PbBiTe3 (P-31m)

This crystal was built from GeBiTe3 (P-31m; itself a constructed crystal) by replacing Ge by Pb.

How was it computed?
r2SCAN+D3(BJ): meta-GGA DFT (VASP), gave the structure
rev-vdW-DF2: plane-wave DFT (VASP), relaxed for itself
MACE-MPA-0+D3(BJ): machine-learned potential, relaxed for itself

Computing times, on virtual CPUs of a shared Intel Xeon server
Method | k-points | One run
r2SCAN+D3(BJ) (VASP) | 5×5×4 | not given
r2SCAN+D3(BJ) (GPAW) | 5×5×4 | 8.9 min on 8 CPUs
rev-vdW-DF2 (VASP) | 5×5×4 | not given
r2SCAN (VASP) | 5×5×4 | not given
mTASK (VASP) | 5×5×4 | not given
HSE06+D3(BJ) (VASP) | 3×3×3 | not given
MACE-MPA-0+D3(BJ) | n/a | under 1 s on 1 CPU
One run is the wall time to compute the 10-atom cell from scratch, at fixed geometry with those k-points, plus any analysis of its bands, orbitals and charges, which differs between methods.

A machine-learned potential finds that this structure, once disturbed, distorts and gains at least 113 meV per atom.

What does the calculation predict?
Property | r2SCAN+D3(BJ) | rev-vdW-DF2 | MACE-MPA-0+D3(BJ)
Formation energy (eV/atom) | −0.112 | −0.049 | −0.076
Volume per atom (Å³) | 36.63 | 36.41 | 35.11

It has no band gap in r2SCAN+D3(BJ).

What is known of its stability?
At 0 K, MACE-MPA-0+D3(BJ) finds it unstable, with imaginary vibration at the zone centre (down to 30i cm⁻¹).

Where are the atoms?
data_PbBiTe3
_symmetry_space_group_name_H-M 'P-31m'
_symmetry_Int_Tables_number 162
_cell_length_a 7.612
_cell_length_b 7.612
_cell_length_c 7.3
_cell_angle_alpha 90
_cell_angle_beta 90
_cell_angle_gamma 120
loop_
_atom_site_label
_atom_site_fract_x
_atom_site_fract_y
_atom_site_fract_z
Pb1 0 0 0.1973
Te1 0 0.3685 0.2842
Bi1 0.3333 0.6667 0

Bi has 6 Te at 3.18 Å.